Ca3Mg2Au2P4 (P-3m1)

This crystal was derived from Ca3Mg2Cu2P4 (P-3m1; itself a constructed crystal) by replacing Cu by Au.

Structure relaxed by r2SCAN in the program VASP. Relaxed separately: PBEsol (VASP) and the machine-learned potential MACE-MPA-0+D3(BJ).

Computing times, on virtual CPUs of a shared Intel Xeon server
Method | k-points | One run
r2SCAN (VASP) | 7×7×2 | not given
PBEsol (VASP) | 7×7×2 | not given
rSCAN (Quantum ESPRESSO) | 7×7×2 | 6.6 min on 8 CPUs
MACE-MPA-0+D3(BJ) | n/a | under 1 s on 1 CPU
One run is the wall time to compute the 11-atom cell from scratch, at fixed geometry with those k-points, plus any analysis of its bands, orbitals and charges, which differs between methods.

The formation energy's elemental references include orthorhombic P. Optical values are for the mean permittivity over polarisations, from direct transitions, broadened by 0.1 eV or more, and lack excitons, local fields and phonons. They have a k-mesh of their own (10×10×4), which can leave them a few per cent off. In tests on known crystals, the index and extinction at 193 nm were typically 0.1 off, and at times 0.6.

The crystal is trigonal (P-3m1). Its primitive cell in extended XYZ format, in Å:
11
Lattice="4.25 0 0 -2.125 3.6806 0 0 0 14.9073" pbc="T T T"
Mg 0 2.454 6.516
Mg 2.125 1.227 8.391
P 0 2.454 2.005
P 2.125 1.227 12.902
P 0 2.454 9.158
P 2.125 1.227 5.749
Ca 0 0 0
Ca 0 0 3.971
Ca 0 0 10.937
Au 0 2.454 12.927
Au 2.125 1.227 1.98

At 0 K, PBEsol finds no imaginary vibration at the zone centre.

Property | r2SCAN | PBEsol | MACE-MPA-0+D3(BJ)
Formation energy (eV/atom) | −1.069 | −0.947 | −0.953
Volume per atom (Å³) | 21.20 | 20.70 | 20.32
Reflectance at 589 nm (%) | 36.4 | 44.5 | n/a
Refractive index at 589 nm | 3.96 | 4.38 | n/a
Extinction coefficient at 193 nm | 2.16 | 2.00 | n/a
Bulk modulus (GPa) | n/a | 71 | 82
Shear modulus (GPa) | n/a | 42 | 40
Debye temperature from elasticity (K) | n/a | 349 | 342
Highest TO phonon at Γ (cm⁻¹) | n/a | 324 | 315

It has no band gap in r2SCAN.